Relaxed structures from a DFT study of an In dangling bond (backed by two P and one O) near the interface of Al2O3 on In-terminated InP(001)

They can include metastable forms and reference structures, such as a clean host or a free molecule. Learned potentials proposed many of the starting structures, and made any amorphous part.

A periodic cell (Al58HIn56O98P48, charge +1), relaxed in HSE06:
261
Lattice="11.8136 0 0 0 11.8136 0 0.3338 0.4991 31.6408" pbc="T T T"
In 6.418 5.712 0.007
In 0.495 0.14 0.065
O 7.871 10.837 0.097
In 8.969 3.075 0.158
In 2.731 3.325 0.23
In 11.491 6.31 0.166
In 6.068 0.032 0.433
In 8.908 9.226 0.89
In 2.914 9.097 0.97
P 4.514 4.733 1.563
P 7.417 1.767 1.706
P 10.29 4.649 1.698
P 1.537 1.706 1.815
P 1.358 7.412 1.839
P 7.314 7.473 1.766
P 10.634 10.764 1.856
P 4.543 10.622 2.03
In 5.899 3.255 3.147
In 8.966 0.293 3.201
In 11.816 3.184 3.181
In 3.06 6.065 3.211
In 8.844 6.081 3.251
In 0.039 9.098 3.309
In 2.972 0.315 3.374
In 5.969 8.973 3.357
P 4.54 1.755 4.739
P 10.374 1.753 4.747
P 1.547 4.603 4.677
P 7.387 4.62 4.739
P 10.365 7.561 4.713
P 7.501 10.548 4.676
P 4.426 7.561 4.78
P 1.554 10.54 4.786
In 6.001 0.199 6.158
In 11.846 0.224 6.187
In 3.004 3.165 6.203
In 8.886 3.177 6.221
In 0.077 6.097 6.152
In 5.947 6.1 6.222
In 8.926 9.064 6.188
In 3.003 9.072 6.26
P 1.536 1.674 7.676
P 7.444 1.661 7.692
P 4.476 4.622 7.697
P 10.411 4.639 7.668
P 1.521 7.562 7.688
P 7.441 7.594 7.673
P 10.396 10.534 7.674
P 4.521 10.553 7.676
In 3.019 0.197 9.138
In 5.96 3.141 9.147
In 11.869 3.145 9.143
In 8.939 6.12 9.126
In 11.854 9.042 9.142
In 8.925 0.183 9.154
In 3.006 6.093 9.154
In 5.969 9.06 9.152
P 10.415 1.648 10.634
P 4.489 1.669 10.635
P 1.525 4.627 10.639
P 7.467 4.63 10.596
P 4.508 7.549 10.627
P 1.532 10.515 10.604
P 7.452 10.517 10.643
P 10.401 7.565 10.654
In 2.988 9.011 12.044
In 5.989 0.208 12.092
In 2.996 3.139 12.084
In 8.937 3.156 12.059
In 6.021 6.096 12.093
In 11.878 6.086 12.133
In 8.904 9.021 12.112
In 11.879 11.962 12.107
P 4.535 4.596 13.547
P 4.487 10.475 13.476
P 1.523 1.668 13.566
P 7.484 1.703 13.558
P 10.408 4.578 13.606
P 1.536 7.586 13.617
P 10.367 10.49 13.596
P 7.479 7.531 13.654
In 3.035 11.952 14.914
In 8.963 0.244 15.046
In 5.959 3.109 15.04
In 3.087 6.092 14.979
In 5.99 9.121 15
In 11.773 3.015 15.097
In 8.972 6.02 15.118
In 11.76 8.961 15.095
P 4.679 1.373 16.425
P 1.694 4.464 16.37
P 1.406 10.64 16.386
P 4.574 7.563 16.5
P 7.346 10.69 16.473
P 10.561 1.427 16.7
P 7.437 4.568 16.663
P 10.497 7.359 16.711
In 2.882 9.025 17.59
In 8.88 9.072 17.617
In 8.65 2.592 17.726
In 3.1 2.799 17.664
In 6.304 6.443 17.994
In 0.609 5.893 18.066
O 1.386 7.777 18.403
In 6.014 12.054 18.434
O 7.314 8.091 18.636
In 1.04 11.746 18.667
O 1.541 1.955 18.817
O 7.715 1.369 19.111
O 4.425 3.335 19.146
O 2.671 10.362 19.224
O 8.578 10.246 19.392
O 3.366 6.019 19.66
O 4.329 0.71 19.758
O 0.598 4.657 19.82
O 5.596 10.241 19.794
Al 0.846 8.381 19.923
Al 7.108 9.3 19.93
Al 4.56 4.832 19.999
O 6.047 5.824 19.978
O 11.161 9.275 19.966
Al 1.077 2.949 20.197
Al 3.965 10.883 20.335
O 11.601 11.701 20.282
Al 10.033 10.723 20.366
Al 4.368 2.259 20.744
O 11.758 7.1 20.821
Al 7.927 1.452 20.938
O 11.369 2.508 20.96
O 2.255 8.372 21.017
O 6.231 2.213 21.104
Al 3.07 6.833 21.14
O 2.543 2.989 21.195
O 9.5 0.511 21.303
Al 0.402 5.528 21.359
O 7.092 8.264 21.405
Al 6.156 6.726 21.546
O 8.511 3.118 21.605
O 4.711 4.027 21.583
Al 10.787 8.447 21.636
O 9.449 9.696 21.728
Al 11.34 0.854 21.862
O 3.163 10.68 21.978
Al 10.222 3.29 22.102
Al 6.659 3.701 22.108
O 2.062 5.66 22.075
O 4.502 6.935 22.138
O 7.266 11.976 22.106
O 4.243 1.199 22.334
O 10.847 4.946 22.337
O 1.221 0.949 22.563
Al 3.009 4.103 22.579
O 6.875 5.46 22.554
O 0.283 9.156 22.643
Al 2.11 9.3 22.568
O 9.725 7.443 22.658
Al 8.327 8.636 22.747
Al 5.923 1.089 22.804
Al 8.904 11.512 23
Al 2.826 12.159 23.01
O 10.789 11.519 23.251
O 10.936 2.316 23.398
O 6.477 2.691 23.544
Al 10.168 6.053 23.636
O 1.548 3.768 23.747
O 2.804 8.118 23.729
O 4.083 4.775 23.86
O 8.428 10.028 23.924
Al 1.014 2.074 23.969
Al 3.749 6.587 23.985
Al 11.745 10.29 23.998
O 8.767 1.147 24.116
O 7.507 7.736 24.065
O 1.759 10.368 24.207
Al 7.159 6.036 24.26
O 8.863 5.219 24.436
O 2.748 1.271 24.544
O 6.098 0.454 24.568
O 11.645 6.389 24.566
Al 7.274 1.757 24.787
Al 1.112 5.138 24.866
O 5.238 6.855 24.879
Al 10.223 1.655 25.081
Al 2.346 8.984 25.211
Al 8.096 8.982 25.343
O 12.011 1.458 25.399
Al 4.968 4.597 25.387
O 6.713 4.778 25.413
O 2.547 5.988 25.37
O 10.947 9.595 25.398
O 6.296 9.596 25.622
O 9.388 7.62 25.76
O 10.154 3.348 25.948
Al 8.452 4.151 25.898
Al 11.303 7.8 25.872
Al 3.642 1.434 26.074
O 4.551 3.002 26.121
Al 5.354 8.184 26.076
Al 6.026 11.28 26.055
O 7.77 2.519 26.229
O 1.192 8.341 26.346
O 3.671 8.776 26.323
O 0.984 4.313 26.439
O 9.673 0.491 26.467
O 4.52 11.853 26.735
O 8.55 9.75 26.921
Al 10.22 10.55 26.887
Al 0.697 1.008 26.993
O 4.444 5.352 27.008
Al 2.569 5.112 27.142
Al 11.355 3.62 27.231
O 11.055 6.562 27.187
Al 9.289 6.668 27.241
O 6.539 7.472 27.243
O 12.009 11.207 27.228
O 2.337 1.465 27.306
O 8.612 5.069 27.434
O 6.885 12.119 27.401
Al 8.38 1.312 27.582
Al 2.556 8.121 27.72
Al 4.764 3.672 27.883
O 11.482 2.025 28.031
O 1.89 6.462 28.091
Al 5.523 6.346 28.258
Al 7.645 8.878 28.278
O 3.024 3.819 28.357
O 10.792 9.444 28.409
Al 12.053 6.16 28.549
O 4.133 7.588 28.489
Al 5.353 12.209 28.537
O 4.839 2.105 28.614
O 6.125 4.645 28.618
O 8.535 2.701 28.737
O 8.82 7.491 28.671
O 6.09 9.694 28.66
O 11.646 4.456 28.808
O 1.971 9.561 28.821
Al 0.378 10.4 28.761
Al 3.023 1.95 28.938
Al 7.848 4.271 28.906
O 9.181 12.148 29.022
O 3.662 11.972 29.329
Al 10.622 1.256 29.412
Al 5.141 8.565 29.562
Al 10.005 8.419 29.677
O 11.46 7.129 29.809
O 8.479 9.566 29.767
O 6.052 7.085 29.937
Al 2.997 10.525 29.948
O 11.761 11.743 29.888
Al 8.014 11.226 29.981
O 6.424 12.065 30.018
O 1.695 2.169 30.133
Al 0.535 3.515 30.171
O 8.077 4.832 30.621
O 10.868 2.52 30.713
O 4.126 9.379 30.692
H 4.229 3.055 30.828
O 1.255 4.749 31.199
O 10.363 8.449 31.43
O 2.088 10.848 31.409

A periodic cell (Al58HIn56O98P48, charge +1), relaxed in HSE06:
261
Lattice="11.8136 0 0 0 11.8136 0 0.3338 0.4991 31.6408" pbc="T T T"
In 6.431 5.715 0.008
In 0.513 0.131 0.07
O 7.882 10.824 0.102
In 8.982 3.067 0.155
In 2.746 3.322 0.234
In 11.485 6.321 0.172
In 6.079 0.027 0.434
In 8.925 9.228 0.912
In 2.937 9.093 0.982
P 4.522 4.744 1.567
P 7.423 1.77 1.707
P 10.294 4.653 1.7
P 1.546 1.711 1.822
P 1.362 7.419 1.846
P 7.323 7.479 1.776
P 10.646 10.775 1.868
P 4.555 10.632 2.04
In 5.909 3.268 3.147
In 8.976 0.308 3.21
In 11.83 3.2 3.183
In 3.068 6.078 3.217
In 8.855 6.091 3.258
In 0.054 9.112 3.32
In 2.984 0.331 3.381
In 5.983 8.987 3.366
P 4.547 1.778 4.747
P 1.551 4.625 4.688
P 7.391 4.638 4.745
P 10.37 7.582 4.721
P 7.507 10.571 4.688
P 10.38 1.777 4.752
P 4.431 7.583 4.786
P 1.561 10.564 4.796
In 6.01 0.228 6.168
In 11.856 0.256 6.192
In 3.014 3.194 6.211
In 8.896 3.205 6.227
In 0.085 6.128 6.164
In 5.955 6.128 6.226
In 8.936 9.092 6.198
In 3.016 9.102 6.267
P 1.54 1.711 7.685
P 7.449 1.699 7.702
P 4.481 4.66 7.706
P 10.411 4.676 7.677
P 1.527 7.605 7.697
P 7.443 7.628 7.681
P 4.524 10.589 7.69
P 10.4 10.573 7.681
In 3.023 0.239 9.15
In 11.878 3.191 9.15
In 8.939 6.159 9.137
In 11.866 9.095 9.15
In 8.933 0.227 9.161
In 5.97 3.186 9.156
In 3.015 6.141 9.161
In 5.977 9.099 9.163
P 4.492 1.721 10.642
P 10.415 1.705 10.643
P 1.527 4.684 10.643
P 7.461 4.681 10.619
P 4.51 7.598 10.642
P 1.526 10.579 10.627
P 10.41 7.613 10.65
P 7.459 10.564 10.65
In 11.88 0.231 12.132
In 5.997 0.261 12.091
In 3.008 3.209 12.084
In 8.947 3.216 12.074
In 6.01 6.144 12.122
In 11.883 6.149 12.139
In 2.984 9.063 12.052
In 8.922 9.07 12.109
P 4.48 10.544 13.471
P 1.517 1.778 13.586
P 7.484 1.766 13.567
P 4.51 4.658 13.585
P 10.409 4.651 13.622
P 1.536 7.642 13.627
P 7.507 7.578 13.648
P 10.382 10.54 13.603
In 3.05 0.248 14.893
In 8.927 0.253 15.02
In 3.021 6.119 15.034
In 6.005 9.173 14.953
In 5.946 3.158 15.053
In 11.87 3.222 15.141
In 11.783 9.026 15.12
In 9.013 6.112 15.156
P 4.614 7.598 16.431
P 1.431 10.746 16.365
P 4.644 1.468 16.454
P 7.298 10.757 16.464
P 10.485 1.598 16.635
P 1.592 4.694 16.582
P 7.439 4.622 16.661
P 10.517 7.457 16.753
In 2.97 9.121 17.457
In 8.825 9.109 17.556
In 3.042 2.921 17.661
In 8.577 2.671 17.811
In 6.269 6.467 18.001
In 0.398 0.369 18.236
O 1.491 7.961 18.357
In 0.557 6.149 18.467
In 5.965 12.074 18.454
O 7.293 8.111 18.607
O 1.49 2.032 18.78
O 7.708 1.354 19.123
O 4.405 3.31 19.161
O 2.645 10.149 19.307
O 8.601 10.239 19.355
O 3.297 5.966 19.681
O 4.276 0.661 19.756
Al 1.283 8.986 19.756
O 5.601 10.24 19.794
O 0.615 4.578 19.902
Al 7.123 9.293 19.929
Al 4.528 4.809 20.017
O 5.999 5.823 19.968
O 11.392 9.34 19.985
O 11.508 11.783 20.116
Al 1.076 2.908 20.244
Al 10.071 10.652 20.339
Al 3.932 10.831 20.341
O 11.712 6.943 20.616
Al 4.341 2.216 20.749
Al 7.915 1.41 20.956
O 11.349 2.463 20.983
O 6.212 2.171 21.102
O 2.239 8.323 21.098
O 2.55 2.927 21.225
Al 3.02 6.787 21.163
O 9.477 0.441 21.324
Al 0.377 5.485 21.398
O 7.102 8.223 21.381
Al 6.141 6.707 21.549
Al 10.926 8.325 21.493
O 8.503 3.069 21.614
O 4.704 3.993 21.592
O 9.52 9.52 21.592
Al 11.321 0.806 21.826
O 3.141 10.634 21.992
Al 10.211 3.245 22.133
Al 6.627 3.664 22.111
O 2.04 5.622 22.131
O 4.479 6.881 22.137
O 7.253 11.943 22.124
O 4.235 1.15 22.336
O 10.856 4.878 22.397
O 1.2 0.899 22.546
O 6.863 5.423 22.542
Al 3.001 4.06 22.604
O 9.818 7.368 22.617
Al 2.114 9.242 22.63
Al 8.426 8.549 22.677
O 0.298 9.043 22.667
Al 5.907 1.046 22.819
Al 8.9 11.504 23.009
Al 2.809 12.12 23
O 10.794 11.438 23.192
O 10.922 2.261 23.422
O 6.467 2.65 23.548
Al 10.178 6.016 23.66
O 1.549 3.707 23.767
O 2.835 8.082 23.781
O 8.49 9.964 23.845
O 4.09 4.73 23.874
Al 0.99 2.018 23.965
Al 3.761 6.543 23.995
O 7.559 7.687 24.013
Al 11.721 10.202 23.973
O 8.767 1.104 24.142
Al 7.157 6.001 24.248
O 1.738 10.313 24.224
O 8.86 5.178 24.44
O 2.737 1.215 24.542
O 6.097 0.418 24.58
O 11.657 6.342 24.595
Al 7.268 1.724 24.797
Al 1.119 5.089 24.876
O 5.266 6.833 24.86
Al 10.219 1.633 25.111
Al 2.351 8.955 25.247
Al 8.124 8.944 25.286
O 12.004 1.415 25.41
Al 4.972 4.539 25.396
O 6.712 4.741 25.409
O 2.557 5.938 25.384
O 10.947 9.553 25.407
O 6.316 9.56 25.582
O 9.397 7.574 25.746
Al 8.448 4.125 25.904
Al 11.314 7.755 25.878
O 10.153 3.319 25.97
Al 3.64 1.384 26.069
O 4.556 2.95 26.13
Al 5.365 8.158 26.058
Al 6.036 11.235 26.062
O 7.773 2.489 26.235
O 1.197 8.304 26.376
O 3.683 8.738 26.353
O 9.675 0.461 26.487
O 0.988 4.273 26.454
O 4.525 11.808 26.738
O 8.55 9.715 26.884
Al 10.224 10.514 26.884
Al 0.7 0.971 26.999
O 4.451 5.312 27.009
Al 2.571 5.075 27.15
Al 11.361 3.589 27.247
O 11.051 6.532 27.203
Al 9.286 6.641 27.238
O 6.525 7.446 27.243
O 12.015 11.17 27.237
O 2.342 1.426 27.306
O 8.601 5.047 27.439
O 6.892 12.084 27.407
Al 8.38 1.288 27.597
Al 2.558 8.078 27.745
Al 4.768 3.635 27.894
O 11.492 1.992 28.042
O 1.887 6.419 28.108
Al 7.629 8.86 28.248
Al 5.518 6.319 28.265
O 3.029 3.781 28.364
O 10.78 9.425 28.415
O 4.122 7.539 28.526
Al 5.353 12.163 28.538
O 4.845 2.066 28.624
O 6.117 4.621 28.637
Al 12.049 6.13 28.564
O 6.061 9.676 28.618
O 8.519 2.682 28.748
O 8.81 7.475 28.657
O 11.645 4.426 28.823
O 1.966 9.522 28.844
Al 0.376 10.366 28.771
Al 3.027 1.912 28.938
Al 7.843 4.254 28.914
O 9.185 12.135 29.04
O 3.658 11.937 29.328
Al 10.637 1.224 29.425
Al 5.143 8.547 29.558
Al 9.982 8.403 29.672
O 8.451 9.547 29.746
O 11.445 7.107 29.816
O 6.075 7.08 29.934
O 11.77 11.71 29.901
Al 2.995 10.495 29.958
Al 8.019 11.208 29.988
O 6.421 12.028 30.024
O 1.705 2.14 30.141
Al 0.548 3.491 30.181
O 8.086 4.826 30.625
O 10.879 2.494 30.724
O 4.14 9.362 30.7
H 4.25 3.044 30.845
O 1.267 4.728 31.204
O 10.354 8.454 31.423
O 2.102 10.835 31.424

A periodic cell (Al58HIn56O98P48, net moment 1 μB), relaxed in HSE06:
261
Lattice="11.8136 0 0 0 11.8136 0 0.3338 0.4991 31.6408" pbc="T T T"
In 6.428 5.712 0.01
In 0.513 0.13 0.071
O 7.874 10.819 0.101
In 8.98 3.063 0.15
In 2.744 3.32 0.235
In 11.484 6.316 0.172
In 6.075 0.026 0.433
In 8.921 9.225 0.908
In 2.935 9.091 0.982
P 4.517 4.745 1.566
P 7.419 1.77 1.704
P 10.289 4.651 1.698
P 1.541 1.711 1.822
P 1.358 7.419 1.844
P 7.317 7.479 1.773
P 10.64 10.773 1.863
P 4.549 10.633 2.039
In 5.904 3.268 3.148
In 8.97 0.306 3.209
In 11.824 3.199 3.186
In 3.061 6.077 3.22
In 8.849 6.091 3.258
In 0.047 9.113 3.32
In 2.978 0.33 3.384
In 5.978 8.988 3.367
P 4.54 1.779 4.745
P 10.373 1.777 4.749
P 1.544 4.626 4.686
P 7.384 4.64 4.742
P 10.363 7.583 4.718
P 7.501 10.572 4.685
P 4.424 7.585 4.782
P 1.553 10.564 4.793
In 6.002 0.229 6.173
In 11.848 0.256 6.196
In 3.007 3.194 6.216
In 8.888 3.207 6.229
In 0.075 6.128 6.168
In 5.947 6.129 6.229
In 8.928 9.092 6.202
In 3.008 9.102 6.27
P 1.531 1.712 7.682
P 7.441 1.702 7.696
P 4.473 4.662 7.703
P 10.4 4.677 7.674
P 1.517 7.606 7.692
P 7.434 7.629 7.677
P 4.514 10.591 7.685
P 10.391 10.575 7.678
In 8.928 6.16 9.145
In 3.014 0.241 9.156
In 8.925 0.231 9.166
In 5.963 3.188 9.162
In 11.866 3.191 9.155
In 3.003 6.141 9.165
In 5.968 9.102 9.167
In 11.857 9.095 9.155
P 4.483 1.722 10.636
P 10.405 1.706 10.641
P 1.513 4.685 10.636
P 7.452 4.681 10.619
P 4.499 7.6 10.634
P 10.399 7.615 10.645
P 1.514 10.582 10.623
P 7.447 10.572 10.643
In 11.867 0.229 12.145
In 5.992 0.271 12.102
In 2.998 3.211 12.087
In 8.938 3.216 12.089
In 5.994 6.145 12.13
In 11.865 6.144 12.146
In 2.974 9.065 12.055
In 8.915 9.083 12.11
P 4.47 10.548 13.463
P 1.511 1.778 13.578
P 7.469 1.772 13.57
P 4.497 4.653 13.576
P 10.402 4.65 13.625
P 1.523 7.642 13.616
P 7.498 7.588 13.627
P 10.357 10.556 13.604
In 3.041 0.249 14.901
In 5.992 9.169 14.949
In 3.013 6.119 15.029
In 8.921 0.293 15.063
In 5.965 3.19 15.084
In 11.775 9.042 15.107
In 11.847 3.193 15.158
In 8.961 6.089 15.16
P 4.643 1.474 16.442
P 4.603 7.593 16.423
P 1.419 10.745 16.365
P 7.283 10.755 16.452
P 10.419 1.655 16.645
P 1.579 4.691 16.572
P 7.455 4.605 16.654
P 10.502 7.459 16.721
In 2.958 9.112 17.438
In 8.807 9.103 17.532
In 3.037 2.918 17.65
In 6.299 6.438 17.953
In 0.313 0.432 18.164
In 8.831 2.953 18.249
In 6.013 0.31 18.448
In 0.502 6.149 18.44
O 1.484 7.944 18.355
O 7.281 8.101 18.589
O 1.488 2.026 18.772
O 7.73 1.326 19.149
O 4.404 3.299 19.157
O 2.671 10.12 19.302
O 8.613 10.206 19.349
O 3.311 5.956 19.676
Al 1.298 8.983 19.745
O 4.291 0.657 19.756
O 5.612 10.231 19.804
O 0.626 4.576 19.893
O 6.01 5.819 19.95
Al 7.119 9.278 19.912
Al 4.544 4.803 20
O 11.412 9.337 20.004
O 11.495 11.783 20.077
Al 1.081 2.905 20.231
Al 10.076 10.636 20.323
Al 3.953 10.822 20.323
O 11.694 6.931 20.616
Al 4.342 2.209 20.74
Al 7.914 1.386 20.953
O 11.365 2.452 20.997
O 6.21 2.16 21.122
Al 3.027 6.777 21.15
O 2.234 8.308 21.098
O 2.551 2.918 21.222
O 9.486 0.426 21.334
Al 0.382 5.477 21.385
O 7.115 8.211 21.375
Al 6.148 6.696 21.526
Al 10.935 8.32 21.495
O 4.707 3.993 21.584
O 9.532 9.518 21.597
O 8.5 3.048 21.652
Al 11.331 0.778 21.788
O 3.144 10.63 21.983
Al 10.216 3.233 22.134
Al 6.642 3.656 22.112
O 2.045 5.619 22.129
O 4.487 6.878 22.132
O 7.261 11.94 22.145
O 4.233 1.153 22.341
O 10.865 4.868 22.394
O 1.198 0.889 22.541
O 6.87 5.42 22.537
Al 3.01 4.054 22.589
O 9.822 7.365 22.626
Al 2.121 9.236 22.622
Al 8.43 8.546 22.671
O 0.304 9.03 22.68
Al 5.909 1.055 22.811
Al 8.912 11.5 23.008
Al 2.811 12.115 22.991
O 10.809 11.441 23.196
O 10.924 2.281 23.447
O 6.464 2.657 23.56
Al 10.189 6.004 23.649
O 1.56 3.7 23.765
O 2.845 8.08 23.779
O 8.499 9.961 23.847
O 4.094 4.727 23.868
Al 0.98 2.015 23.953
Al 3.771 6.541 23.973
O 7.561 7.688 24.017
Al 11.729 10.2 23.972
O 8.775 1.094 24.155
Al 7.168 5.999 24.238
O 1.745 10.308 24.227
O 8.869 5.178 24.443
O 2.737 1.203 24.541
O 6.095 0.423 24.586
O 11.661 6.335 24.596
Al 7.274 1.722 24.793
Al 1.128 5.082 24.866
O 5.266 6.829 24.859
Al 10.226 1.635 25.111
Al 2.357 8.949 25.242
Al 8.131 8.944 25.283
O 12.011 1.418 25.414
Al 4.976 4.544 25.388
O 6.717 4.748 25.41
O 2.562 5.933 25.381
O 10.955 9.553 25.411
O 6.32 9.561 25.585
O 9.401 7.577 25.752
Al 8.45 4.125 25.904
Al 11.317 7.751 25.872
O 10.152 3.318 25.984
Al 5.369 8.156 26.049
Al 3.643 1.384 26.06
O 4.554 2.955 26.129
Al 6.04 11.239 26.061
O 7.772 2.488 26.235
O 1.202 8.3 26.374
O 3.688 8.737 26.354
O 9.684 0.463 26.497
O 0.992 4.273 26.451
O 4.531 11.813 26.743
O 8.554 9.717 26.884
Al 10.23 10.514 26.881
Al 0.709 0.97 26.997
O 4.455 5.315 27.008
Al 2.574 5.077 27.14
Al 11.369 3.587 27.245
O 11.054 6.532 27.204
Al 9.29 6.641 27.238
O 6.523 7.45 27.245
O 12.023 11.17 27.239
O 2.349 1.427 27.306
O 8.6 5.05 27.44
O 6.897 12.083 27.412
Al 8.383 1.29 27.596
Al 2.562 8.077 27.741
Al 4.769 3.637 27.889
O 11.503 1.992 28.047
O 1.892 6.418 28.106
Al 7.633 8.861 28.245
Al 5.517 6.321 28.262
O 3.03 3.784 28.362
O 10.785 9.426 28.417
O 4.122 7.54 28.532
Al 5.355 12.168 28.535
O 4.848 2.071 28.626
O 6.116 4.623 28.639
Al 12.054 6.13 28.562
O 6.068 9.677 28.628
O 8.813 7.475 28.658
O 8.517 2.683 28.75
O 11.648 4.426 28.822
O 1.972 9.523 28.845
Al 0.381 10.366 28.77
Al 3.031 1.916 28.934
Al 7.842 4.257 28.912
O 9.186 12.14 29.048
O 3.661 11.94 29.33
Al 10.643 1.221 29.423
Al 5.146 8.546 29.56
Al 9.985 8.404 29.671
O 8.457 9.548 29.744
O 11.451 7.107 29.816
O 6.076 7.079 29.936
O 11.774 11.708 29.902
Al 3 10.497 29.958
Al 8.015 11.209 29.985
O 6.42 12.031 30.024
O 1.71 2.142 30.142
Al 0.55 3.49 30.178
O 8.085 4.827 30.625
O 10.882 2.493 30.723
O 4.143 9.364 30.702
H 4.255 3.04 30.854
O 1.266 4.727 31.203
O 10.352 8.449 31.422
O 2.103 10.835 31.423
